Relaxed point defects in Cu2ZnGeTe2Se2 (C2)

Each is one defect in a periodic cell, named by the atoms that it adds and removes. Nearby atoms may have rearranged, and its site needn't be the most stable one. Unless it was free, the lattice is the bulk crystal's, which may come from another functional.

Ge in place of one Se atom (Cu12Ge7Se11Te12Zn6, charge -1, atomic moments summing to 0.7 μB), relaxed in r2SCAN+rVV10:
48
Lattice="-3.8822 8.6707 -5.1716 3.8822 8.6707 5.1716 5.082 0 -10.3515" pbc="T T T"
Ge 2.058 10.215 -13.538
Cu 2.535 5.784 -11.783
Cu 2.672 11.622 -11.759
Te 0.623 7.244 -10.994
Zn 5.062 8.577 -10.353
Zn 5.071 2.691 -10.275
Zn 5.103 14.411 -10.3
Te 3.044 4.372 -9.747
Te 3.036 10.171 -9.736
Cu 1.157 8.649 -8.952
Se 5.732 7.232 -8.382
Se -0.673 10.115 -8.4
Se 5.766 12.997 -8.39
Ge 3.946 0.261 -7.795
Ge 3.788 5.901 -7.786
Ge 3.808 11.691 -7.747
Se 1.853 7.239 -7.142
Se 1.839 12.994 -7.139
Cu 0.005 5.805 -6.598
Cu 6.468 8.637 -6.592
Cu -0.001 11.554 -6.622
Te 4.561 4.336 -5.827
Te -1.844 7.343 -5.753
Te 4.601 10.159 -5.772
Zn 2.515 2.759 -5.214
Zn 2.57 8.585 -5.2
Zn 2.517 14.356 -5.188
Te 0.516 4.379 -4.561
Te 0.552 10.178 -4.566
Te 6.948 7.265 -4.513
Cu 5.06 5.751 -3.768
Cu -1.289 8.691 -3.667
Cu 5.059 11.572 -3.706
Se 3.229 7.217 -3.254
Se 3.216 13.029 -3.207
Ge 1.241 0.164 -2.596
Ge 1.293 5.909 -2.584
Ge 1.276 11.722 -2.582
Se -0.674 7.198 -1.951
Se 5.729 10.085 -1.968
Se -0.626 13.09 -1.945
Cu 3.911 8.629 -1.462
Te 1.987 4.353 -0.636
Te 2.02 10.133 -0.645
Te 4.358 7.256 0.625
Cu 2.457 5.767 1.411
Cu 2.506 11.549 1.395
Se 3.17 10.124 3.18

Ge in place of one Te atom (Cu12Ge7Se12Te11Zn6, charge -2), relaxed in r2SCAN+rVV10:
48
Lattice="-3.8822 8.6707 -5.1716 3.8822 8.6707 5.1716 5.082 0 -10.3515" pbc="T T T"
Se 1.925 10.142 -13.595
Cu 2.558 5.756 -11.775
Cu 2.38 11.607 -11.792
Te 0.686 7.291 -11.031
Zn 4.977 14.337 -10.385
Zn 5.05 8.597 -10.348
Te 3.115 4.426 -9.676
Te 3.013 10.177 -9.747
Cu 1.164 8.643 -8.927
Se 5.726 7.236 -8.438
Se -0.66 10.116 -8.415
Se 5.761 13.016 -8.413
Ge 3.788 0.172 -7.863
Ge 3.808 11.704 -7.773
Ge 3.93 5.799 -7.531
Se 1.91 7.223 -7.159
Se 1.86 13.014 -7.121
Cu 0.069 5.783 -6.607
Cu 6.474 8.605 -6.622
Cu 0.044 11.521 -6.62
Te -1.898 7.201 -5.807
Te 4.6 10.151 -5.809
Ge 4.74 4.406 -5.698
Zn 2.822 2.956 -5.247
Zn 2.533 8.589 -5.221
Zn 2.583 14.373 -5.174
Te 0.579 4.36 -4.567
Te 6.781 7.154 -4.558
Te 0.514 10.154 -4.54
Cu 4.878 5.685 -3.77
Cu -1.382 8.626 -3.77
Cu 5.13 11.538 -3.751
Se 3.202 7.281 -3.195
Se 3.31 13.024 -3.249
Ge 1.285 0.15 -2.587
Ge 1.263 5.947 -2.606
Ge 1.271 11.794 -2.602
Se -0.698 7.231 -1.959
Se -0.812 12.963 -1.957
Se 5.758 10.163 -1.915
Cu 3.908 8.72 -1.398
Te 2.053 4.392 -0.653
Te 1.988 10.195 -0.619
Zn 0.004 2.835 0.005
Te 4.402 7.254 0.622
Cu 2.496 5.782 1.443
Cu 2.551 11.575 1.439
Se 3.2 10.113 3.226

Ge in place of one Te atom (Cu12Ge7Se12Te11Zn6, charge -1, atomic moments summing to 0.7 μB), relaxed in r2SCAN+rVV10:
48
Lattice="-3.8822 8.6707 -5.1716 3.8822 8.6707 5.1716 5.082 0 -10.3515" pbc="T T T"
Se 1.87 10.21 -13.552
Cu 2.568 5.761 -11.792
Cu 2.474 11.613 -11.727
Te 0.693 7.278 -11.009
Zn 5.063 2.849 -10.371
Zn 5.069 8.583 -10.358
Zn 5.042 14.351 -10.369
Te 3.076 4.418 -9.691
Te 3.019 10.167 -9.719
Cu 1.161 8.637 -8.907
Se 5.716 7.232 -8.425
Se -0.666 10.116 -8.423
Se 5.783 13.001 -8.416
Ge 3.787 0.171 -7.814
Ge 3.824 11.712 -7.767
Ge 3.908 5.788 -7.569
Se 1.895 7.192 -7.155
Se 1.858 12.995 -7.113
Cu 0.031 5.789 -6.593
Cu 6.469 8.619 -6.628
Cu 0.019 11.524 -6.625
Te -1.879 7.263 -5.781
Te 4.596 10.158 -5.807
Ge 4.689 4.394 -5.685
Zn 2.778 2.941 -5.252
Zn 2.531 8.589 -5.251
Zn 2.564 14.379 -5.167
Te 0.56 4.356 -4.569
Te 6.864 7.203 -4.562
Te 0.506 10.158 -4.55
Cu 4.991 5.708 -3.741
Cu -1.421 8.703 -3.734
Cu 5.088 11.552 -3.743
Se 3.207 7.228 -3.263
Se 3.258 13.02 -3.221
Ge 1.282 0.156 -2.595
Ge 1.249 5.932 -2.617
Ge 1.272 11.741 -2.596
Se -0.7 7.244 -1.974
Se -0.743 12.999 -1.957
Se 5.743 10.154 -1.934
Cu 3.938 8.651 -1.467
Te 2.027 10.146 -0.654
Te 2.041 4.395 -0.649
Te 4.388 7.258 0.622
Cu 2.484 5.785 1.442
Cu 2.547 11.545 1.408
Se 3.2 10.114 3.217

Ge in place of one Cu atom (Cu11Ge7Se12Te12Zn6, charge +3), loosely relaxed in r2SCAN+rVV10:
48
Lattice="-3.8822 8.6707 -5.1716 3.8822 8.6707 5.1716 5.082 0 -10.3515" pbc="T T T"
Se 1.883 10.178 -13.548
Cu 2.528 5.785 -11.804
Cu 2.648 11.559 -11.766
Te 0.68 7.258 -10.941
Zn 5.083 8.674 -10.267
Zn 5.001 14.317 -10.261
Te 3.05 4.383 -9.748
Te 3.024 10.17 -9.7
Cu 1.158 8.664 -8.903
Se 5.748 7.24 -8.396
Se -0.643 10.137 -8.396
Se 5.758 12.976 -8.378
Ge 3.819 5.918 -7.785
Ge 3.791 11.708 -7.741
Se 1.864 7.208 -7.163
Se 1.84 12.996 -7.099
Cu 0.098 5.73 -6.572
Cu 6.405 8.651 -6.599
Cu -0.028 11.578 -6.634
Te -1.872 7.211 -5.887
Te 4.596 4.355 -5.843
Te 4.557 10.179 -5.778
Zn 2.567 2.807 -5.188
Zn 2.65 8.464 -5.238
Zn 2.52 14.366 -5.166
Te 6.885 7.236 -4.562
Te 0.629 10.215 -4.597
Te 0.493 4.32 -4.533
Ge -1.337 8.698 -3.791
Cu 5.04 5.691 -3.743
Cu 5.04 11.591 -3.731
Se 3.264 7.216 -3.228
Se 3.211 13.028 -3.197
Ge 1.243 0.248 -2.654
Ge 1.345 5.892 -2.661
Ge 7.631 8.728 -2.575
Ge 1.286 11.767 -2.47
Se 5.776 10.145 -1.986
Se -0.678 13.059 -1.953
Se -0.695 7.21 -1.921
Cu 3.982 8.667 -1.476
Te 2.033 4.44 -0.612
Te 2.074 10.125 -0.622
Zn 0.004 2.872 -0.095
Te 4.387 7.288 0.625
Cu 2.509 5.82 1.455
Cu 2.485 11.506 1.457
Se 3.159 10.103 3.25

Ge in place of one Cu atom (Cu11Ge7Se12Te12Zn6, charge +2, atomic moments summing to 0.7 μB), loosely relaxed in r2SCAN+rVV10:
48
Lattice="-3.8822 8.6707 -5.1716 3.8822 8.6707 5.1716 5.082 0 -10.3515" pbc="T T T"
Se 1.678 10.34 -13.569
Cu 2.54 5.789 -11.829
Cu 2.605 11.575 -11.751
Te 0.7 7.291 -10.997
Zn 5.103 8.606 -10.27
Zn 5.046 14.339 -10.311
Te 2.984 4.417 -9.74
Te 3.045 10.143 -9.724
Cu 1.167 8.652 -8.922
Se 5.775 7.209 -8.375
Se -0.637 10.126 -8.416
Se 5.765 12.991 -8.399
Ge 3.723 0.148 -7.755
Ge 3.822 5.915 -7.775
Ge 3.812 11.698 -7.766
Se 1.882 7.226 -7.156
Se 1.876 13 -7.111
Cu 0.037 11.544 -6.651
Cu 0.117 5.738 -6.588
Cu 6.431 8.642 -6.598
Te -1.843 7.234 -5.88
Te 4.574 4.383 -5.799
Te 4.581 10.167 -5.793
Zn 2.547 2.81 -5.189
Zn 2.641 8.483 -5.209
Zn 2.552 14.387 -5.177
Te 6.925 7.257 -4.551
Te 0.631 10.185 -4.598
Te 0.504 4.342 -4.533
Cu 5.078 5.729 -3.726
Cu 5.015 11.576 -3.735
Ge -1.431 8.727 -3.647
Se 3.271 7.207 -3.215
Se 3.2 13.03 -3.202
Ge 1.258 0.223 -2.648
Ge 1.396 5.836 -2.606
Ge 1.272 11.74 -2.52
Se 5.702 10.148 -1.964
Se -0.686 13.03 -1.957
Se -0.561 7.084 -1.838
Cu 3.926 8.654 -1.448
Te 2.067 4.344 -0.598
Te 2.044 10.139 -0.623
Zn -0.086 2.92 -0.135
Te 4.39 7.273 0.621
Cu 2.521 5.779 1.435
Cu 2.492 11.529 1.436
Se 3.161 10.104 3.21

Ge in place of one Zn atom (Cu12Ge7Se12Te12Zn5, charge +2), loosely relaxed in r2SCAN+rVV10:
48
Lattice="-3.8822 8.6707 -5.1716 3.8822 8.6707 5.1716 5.082 0 -10.3515" pbc="T T T"
Se 1.903 10.135 -13.547
Cu 2.565 5.771 -11.792
Cu 2.617 11.58 -11.787
Te 0.694 7.272 -10.959
Te 3.042 4.38 -9.733
Te 3.041 10.152 -9.737
Cu 1.179 8.663 -8.897
Se 5.793 7.245 -8.4
Se -0.65 10.119 -8.391
Se 5.734 13.019 -8.392
Ge 3.76 0.115 -7.771
Ge 3.79 11.713 -7.775
Ge 3.86 5.961 -7.71
Se 1.873 7.216 -7.142
Se 1.845 13.016 -7.142
Cu 0.058 5.763 -6.605
Cu 6.459 8.676 -6.605
Cu 0.05 11.531 -6.601
Te 4.587 4.362 -5.802
Te -1.825 7.253 -5.785
Te 4.562 10.157 -5.821
Zn 2.545 2.803 -5.176
Zn 2.543 8.579 -5.176
Zn 2.544 14.339 -5.175
Te 0.5 4.36 -4.554
Te 6.914 7.251 -4.567
Te 0.526 10.159 -4.529
Cu 5.049 11.535 -3.753
Cu 5.029 5.763 -3.749
Cu -1.371 8.678 -3.744
Se 3.214 7.215 -3.211
Se 3.246 13.015 -3.211
Ge 1.328 0.113 -2.583
Ge 1.226 5.961 -2.642
Ge 1.299 11.715 -2.577
Se -0.707 7.245 -1.951
Se 5.738 10.12 -1.963
Se -0.645 13.023 -1.962
Cu 3.91 8.662 -1.457
Te 2.053 4.379 -0.622
Te 2.046 10.151 -0.617
Ge 0.004 2.814 0
Zn 0.002 8.594 0
Zn 0.004 14.375 0.001
Te 4.394 7.271 0.604
Cu 2.519 5.773 1.436
Cu 2.474 11.575 1.436
Se 3.186 10.134 3.197

Zn in place of one Cu atom (Cu23Ge12Se24Te24Zn13, charge +1), relaxed in r2SCAN+rVV10:
96
Lattice="-1.3412 8.6707 -10.3474 12.8465 -5.7805 -0.0082 -7.7645 -5.7805 -10.3433" pbc="T T T"
Cu -0.168 -0.005 -19.265
Zn -6.608 2.907 -19.257
Ge 2.435 -2.779 -18.097
Ge -3.916 0.13 -18.132
Se 0.516 -1.432 -17.482
Se -5.894 1.436 -17.433
Cu -1.308 -2.891 -16.963
Cu -7.755 -0.004 -16.953
Te 3.224 -4.298 -16.129
Te -3.188 -1.396 -16.142
Zn 1.199 -0.08 -15.516
Zn -5.216 2.842 -15.477
Te -0.842 -4.287 -14.899
Te -7.259 -1.403 -14.895
Te 5.587 -1.4 -14.885
Te -0.832 1.488 -14.891
Cu 3.701 -2.887 -14.076
Cu -2.717 0.007 -14.081
Cu 3.708 2.887 -14.088
Cu -2.71 5.785 -14.074
Se 1.874 -7.208 -13.566
Se -4.532 -4.314 -13.569
Se 1.88 -1.433 -13.564
Se -4.538 1.457 -13.56
Ge 6.346 -5.622 -12.945
Ge -0.072 -2.743 -12.935
Ge 6.354 0.155 -12.925
Ge -0.067 3.037 -12.926
Se 4.391 -4.327 -12.309
Se -2.024 -1.429 -12.307
Se 4.394 1.455 -12.31
Se -2.028 4.342 -12.305
Cu 2.571 -5.785 -11.787
Cu -3.858 -2.868 -11.806
Cu 2.579 -0.006 -11.787
Cu -3.848 2.885 -11.78
Te 0.695 -4.291 -10.967
Te -5.731 -1.387 -10.968
Te 7.111 -1.409 -10.973
Te 0.698 1.484 -10.966
Zn 5.075 -8.716 -10.404
Zn -1.296 -5.908 -10.37
Zn 5.07 -2.976 -10.353
Zn 5.08 2.801 -10.352
Zn -1.339 -0.085 -10.349
Zn -1.38 5.662 -10.329
Te 3.047 -7.181 -9.726
Te -3.298 -4.253 -9.74
Te 3.046 -1.402 -9.724
Te -3.37 1.486 -9.721
Te 9.455 1.479 -9.737
Te 3.039 4.364 -9.726
Cu 7.584 -5.767 -8.916
Cu 1.169 -2.888 -8.91
Cu 7.576 -0.008 -8.91
Cu 1.158 2.885 -8.904
Se 5.716 -10.058 -8.385
Se -0.636 -7.21 -8.386
Se 5.762 -4.319 -8.395
Se -0.658 -1.444 -8.388
Se 5.759 1.456 -8.394
Se -0.664 4.338 -8.384
Ge 3.818 -5.631 -7.764
Ge 10.222 -2.748 -7.759
Ge 3.807 0.146 -7.759
Ge -2.608 -2.715 -7.712
Se 8.271 -7.202 -7.138
Se 1.864 -4.323 -7.137
Se 8.271 -1.438 -7.137
Se 1.849 1.45 -7.132
Cu 6.477 -8.665 -6.593
Cu 0.057 -5.786 -6.605
Cu 6.449 -2.896 -6.614
Cu 0.028 -0.008 -6.609
Te 4.576 -7.184 -5.798
Te -1.825 -4.297 -5.786
Te 4.57 -1.406 -5.797
Te -1.851 1.486 -5.793
Zn 8.964 -5.859 -5.169
Zn 2.543 -2.98 -5.177
Zn 8.94 -0.09 -5.181
Zn 2.534 2.807 -5.19
Te 6.926 -4.297 -4.558
Te 0.508 -1.403 -4.545
Cu 11.458 -2.877 -3.75
Cu 5.045 0.003 -3.745
Se 9.65 -7.218 -3.223
Se 3.227 -4.328 -3.218
Ge 7.696 -2.749 -2.6
Ge 1.257 0.193 -2.618
Se 12.139 -4.319 -1.973
Se 5.741 -1.436 -1.974
Cu 10.328 -5.784 -1.443
Cu 3.941 -2.913 -1.442
Te 2.003 -1.44 -0.684
Te 8.449 -4.293 -0.628

Cu in place of one Zn atom (Cu25Ge12Se24Te24Zn11, charge -1), relaxed in r2SCAN+rVV10:
96
Lattice="-1.3412 8.6707 -10.3474 12.8465 -5.7805 -0.0082 -7.7645 -5.7805 -10.3433" pbc="T T T"
Cu -0.142 0.019 -19.261
Cu -6.629 2.906 -19.24
Ge 2.517 -2.718 -18.112
Ge -3.95 0.156 -18.097
Se 0.529 -1.439 -17.483
Se -5.914 1.459 -17.48
Cu -1.296 -2.895 -16.955
Cu -7.725 -0.006 -16.944
Te 3.233 -4.297 -16.141
Te -3.19 -1.41 -16.14
Zn 1.208 -0.084 -15.528
Zn -5.234 2.809 -15.518
Te -0.827 -4.301 -14.893
Te -7.252 -1.404 -14.882
Te 5.584 -1.399 -14.902
Te -0.828 1.486 -14.896
Cu 3.71 -2.892 -14.078
Cu -2.719 0.005 -14.081
Cu 3.706 2.884 -14.103
Cu -2.713 5.781 -14.094
Se 1.895 -7.224 -13.566
Se -4.556 -4.326 -13.558
Se 1.885 -1.435 -13.566
Se -4.543 1.462 -13.568
Ge 6.376 -5.66 -12.904
Ge -0.076 -2.741 -12.925
Ge 6.36 0.147 -12.938
Ge -0.07 3.042 -12.932
Se 4.41 -4.334 -12.312
Se -2.045 -1.439 -12.306
Se 4.401 1.458 -12.311
Se -2.028 4.349 -12.306
Cu 2.592 -5.804 -11.773
Cu -3.879 -2.883 -11.774
Cu 2.577 -0.002 -11.788
Cu -3.846 2.882 -11.782
Te 0.705 -4.311 -10.974
Te 7.119 -1.402 -10.968
Te 0.684 1.483 -10.97
Te -5.783 -1.446 -10.939
Cu 5.089 -8.766 -10.355
Zn 5.092 -2.994 -10.357
Zn -1.359 -0.088 -10.356
Zn 5.084 2.813 -10.351
Zn -1.342 -5.867 -10.345
Zn -1.345 5.708 -10.344
Te 3.111 -7.234 -9.755
Te -3.381 -4.3 -9.724
Te 3.056 -1.41 -9.731
Te -3.39 1.472 -9.722
Te 9.479 1.502 -9.722
Te 3.052 4.384 -9.724
Cu 7.568 -5.794 -8.928
Cu 1.165 -2.894 -8.92
Cu 7.596 0.012 -8.912
Cu 1.164 2.899 -8.915
Se 5.755 -10.07 -8.436
Se -0.644 -7.223 -8.394
Se 5.753 -4.332 -8.388
Se -0.659 -1.435 -8.401
Se 5.764 1.457 -8.392
Se -0.656 4.354 -8.39
Ge 3.786 -5.658 -7.802
Ge -2.615 -2.745 -7.765
Ge 10.237 -2.749 -7.777
Ge 3.807 0.145 -7.763
Se 8.273 -7.223 -7.143
Se 1.856 -4.318 -7.131
Se 8.278 -1.44 -7.141
Se 1.85 1.456 -7.139
Cu 6.454 -8.696 -6.631
Cu 0.039 -5.787 -6.614
Cu 6.451 -2.898 -6.615
Cu 0.026 -0.007 -6.614
Te 4.573 -7.181 -5.819
Te -1.854 -4.299 -5.801
Te 4.575 -1.401 -5.796
Te -1.853 1.485 -5.792
Zn 8.963 -5.876 -5.187
Zn 2.539 -2.98 -5.179
Zn 8.975 -0.096 -5.182
Zn 2.53 2.801 -5.172
Te 6.935 -4.295 -4.552
Te 0.518 -1.406 -4.555
Cu 11.483 -2.914 -3.73
Cu 5.035 0.009 -3.738
Se 9.655 -7.212 -3.22
Se 3.231 -4.326 -3.217
Ge 7.701 -2.743 -2.586
Ge 1.225 0.173 -2.581
Se 5.738 -1.433 -1.965
Se 12.177 -4.287 -1.923
Cu 10.375 -5.77 -1.456
Cu 3.906 -2.881 -1.436
Te 8.471 -4.296 -0.623
Te 2.023 -1.386 -0.627
